Relaxed surfaces of CaFeF5 (P21/c)

Miller indices refer to the conventional cell with roughly a = 5.5 Å, b = 10.1 Å, c = 7.6 Å, beta = 110.0°. A slab's termination, or an adsorbate's site, needn't be the most stable one. Unless it was free, the lattice is the bulk crystal's, which may come from another functional.

A (001) slab (8 Ca, 40 F and 8 Fe atoms), relaxed in r2SCAN:
56
Lattice="5.4916 0 0 0 10.1064 0 0 0 29.2541" pbc="T T F"
F 2.083 6.284 7.637
F 1.88 8.902 8.208
Fe 3.205 7.576 8.382
F 4.636 6.341 8.499
F 4.459 8.96 8.464
F 4.816 2.082 8.711
Ca 0.527 0.207 9.324
Ca 0.898 5.327 9.387
F 2.619 3.941 9.564
F 2.345 1.325 9.925
F 2.512 7.025 10.097
Fe 3.744 2.548 10.195
F 5.087 3.941 10.652
F 4.792 1.125 11.094
F 0.799 8.939 11.141
F 0.473 6.284 11.499
Fe 1.934 7.552 11.921
F 3.214 3.006 12.13
F 3.383 8.709 12.095
F 2.867 6.086 12.608
Ca 4.703 4.84 12.811
Ca 5.053 9.914 12.931
F 1.448 0.957 13.197
F 0.871 3.575 13.546
F 1.053 8.09 13.568
Fe 2.358 2.479 13.802
F 3.85 1.246 14.23
F 3.41 3.934 14.568
F 5.003 6.173 14.686
F 4.56 8.86 15.024
Fe 0.561 7.628 15.452
F 1.867 2.018 15.686
F 2.05 6.534 15.71
F 1.469 9.152 16.057
Ca 3.358 0.193 16.323
Ca 3.709 5.267 16.443
F 0.055 4.024 16.648
F 5.197 7.102 17.124
F 5.027 1.401 17.156
Fe 0.985 2.556 17.333
F 2.448 3.821 17.756
F 2.118 1.167 18.113
F 3.617 8.981 18.159
F 3.326 6.165 18.603
Fe 4.667 7.559 19.059
F 0.408 3.081 19.157
F 0.572 8.784 19.329
F 0.302 6.168 19.69
Ca 2.023 4.78 19.868
Ca 2.391 9.9 19.93
F 3.594 8.024 20.543
F 3.955 1.146 20.781
F 3.775 3.765 20.76
Fe 5.207 2.531 20.873
F 1.041 1.205 21.05
F 0.837 3.824 21.616

A (001) slab with CO added as an adsorbate (1 C, 8 Ca, 40 F, 8 Fe and 1 O atoms), relaxed in r2SCAN with the first 43 atoms held:
58
Lattice="5.4916 0 0 0 10.1064 0 0 0 29.2541" pbc="T T F"
F 2.083 6.284 6.387
F 1.88 8.902 6.958
Fe 3.205 7.576 7.132
F 4.636 6.341 7.249
F 4.459 8.96 7.214
F 4.816 2.082 7.461
Ca 0.527 0.207 8.074
Ca 0.898 5.327 8.137
F 2.619 3.941 8.314
F 2.345 1.325 8.675
F 2.512 7.025 8.847
Fe 3.744 2.548 8.945
F 5.087 3.941 9.402
F 4.792 1.125 9.844
F 0.799 8.939 9.891
F 0.473 6.284 10.249
Fe 1.934 7.552 10.671
F 3.383 8.709 10.845
F 3.214 3.006 10.88
F 2.867 6.086 11.358
Ca 4.703 4.84 11.561
Ca 5.053 9.914 11.681
F 1.448 0.957 11.947
F 0.871 3.575 12.296
F 1.053 8.09 12.318
Fe 2.358 2.479 12.552
F 3.85 1.246 12.98
F 3.41 3.934 13.318
F 5.003 6.173 13.436
F 4.56 8.86 13.774
Fe 0.561 7.628 14.202
F 1.867 2.018 14.436
F 2.05 6.534 14.46
F 1.469 9.152 14.807
Ca 3.358 0.193 15.073
Ca 3.709 5.267 15.193
F 0.055 4.024 15.398
F 5.027 1.401 15.906
F 5.197 7.102 15.874
Fe 0.985 2.556 16.083
F 2.448 3.821 16.506
F 2.118 1.167 16.863
F 3.617 8.981 16.909
F 3.329 6.172 17.351
Fe 4.667 7.562 17.811
F 0.452 3.048 17.942
F 0.567 8.79 18.087
F 0.31 6.174 18.438
Ca 2.037 4.769 18.593
Ca 2.383 9.91 18.658
F 4.034 1.132 19.334
F 3.593 8.036 19.3
F 3.81 3.783 19.526
Fe 5.241 2.528 19.699
F 1.104 1.208 19.912
F 0.918 3.872 20.364
C 4.537 2.367 21.928
O 4.146 2.381 22.978

A (001) slab with CO added as an adsorbate (1 C, 8 Ca, 40 F, 8 Fe and 1 O atoms), relaxed in r2SCAN with the first 43 atoms held:
58
Lattice="5.4916 0 0 0 10.1064 0 0 0 29.2541" pbc="T T F"
F 2.083 6.284 6.387
F 1.88 8.902 6.958
Fe 3.205 7.576 7.132
F 4.636 6.341 7.249
F 4.459 8.96 7.214
F 4.816 2.082 7.461
Ca 0.527 0.207 8.074
Ca 0.898 5.327 8.137
F 2.619 3.941 8.314
F 2.345 1.325 8.675
F 2.512 7.025 8.847
Fe 3.744 2.548 8.945
F 5.087 3.941 9.402
F 4.792 1.125 9.844
F 0.799 8.939 9.891
F 0.473 6.284 10.249
Fe 1.934 7.552 10.671
F 3.383 8.709 10.845
F 3.214 3.006 10.88
F 2.867 6.086 11.358
Ca 4.703 4.84 11.561
Ca 5.053 9.914 11.681
F 1.448 0.957 11.947
F 0.871 3.575 12.296
F 1.053 8.09 12.318
Fe 2.358 2.479 12.552
F 3.85 1.246 12.98
F 3.41 3.934 13.318
F 5.003 6.173 13.436
F 4.56 8.86 13.774
Fe 0.561 7.628 14.202
F 1.867 2.018 14.436
F 2.05 6.534 14.46
F 1.469 9.152 14.807
Ca 3.358 0.193 15.073
Ca 3.709 5.267 15.193
F 0.055 4.024 15.398
F 5.027 1.401 15.906
F 5.197 7.102 15.874
Fe 0.985 2.556 16.083
F 2.448 3.821 16.506
F 2.118 1.167 16.863
F 3.617 8.981 16.909
F 3.295 6.184 17.354
Fe 4.657 7.552 17.805
F 0.411 3.06 17.914
F 0.59 8.746 18.074
F 0.243 6.137 18.457
Ca 1.998 4.783 18.641
Ca 2.391 9.898 18.668
F 3.62 8.058 19.308
F 3.722 3.651 19.456
F 3.987 1.053 19.588
Fe 5.194 2.478 19.614
F 1.069 1.196 19.8
F 0.756 3.795 20.401
C 2.67 6.058 20.97
O 2.964 6.437 21.985
